Relaxed crystal structures

Mg4B6O13 (I-43m), relaxed in r2SCAN:
{"group": "I-43m", "cell": {"a": 7.48}, "sites": [["Mg", "8c", 0.1552, 0.1552, 0.1552], ["B", "12d", 0.25, 0.5, 0], ["O", "2a", 0, 0, 0], ["O", "24g", 0.1408, 0.1408, 0.4164]]}

MgB2O4 (I-4), relaxed in r2SCAN:
{"group": "I-4", "cell": {"a": 4.269, "c": 6.35}, "sites": [["Mg", "2a", 0, 0, 0], ["B", "2b", 0, 0, 0.5], ["B", "2c", 0, 0.5, 0.25], ["O", "8g", 0.2502, 0.3502, 0.1265]]}

MgB2O4 (R-3), relaxed in r2SCAN:
{"group": "R-3", "cell": {"a": 12.143, "c": 8.238}, "sites": [["Mg", "18f", 0.1787, 0.9789, 0.76], ["B", "18f", 0.2029, 1.0017, 0.4215], ["B", "18f", 0.1983, 0.9802, 0.0852], ["O", "18f", 0.1795, 0.1416, 0.7483], ["O", "18f", 0.352, 0.004, 0.7528], ["O", "18f", 0.1109, 0.8854, 0.9663], ["O", "18f", 0.1251, 0.9103, 0.5431]]}

MgCo2O4 (P4122), relaxed in r2SCAN:
{"group": "P4_122", "cell": {"a": 5.784, "c": 8.073}, "sites": [["Mg", "4a", 0, 0.2593, 0], ["Co", "4b", 0.5, 0.2572, 0], ["Co", "4c", 0.2445, 0.2445, 0.375], ["O", "8d", 0.9755, 0.7347, 0.2469], ["O", "8d", 0.5114, 0.2683, 0.2357]]}

MgCo2O4 (P2/m), relaxed in r2SCAN:
{"group": "P2/m", "cell": {"a": 4.784, "b": 2.851, "c": 4.99, "beta": 107.87}, "sites": [["Mg", "1f", 0, 0.5, 0.5], ["Co", "1a", 0, 0, 0], ["Co", "1e", 0.5, 0.5, 0], ["O", "2m", 0.7416, 0, 0.2197], ["O", "2n", 0.2258, 0.5, 0.2086]]}
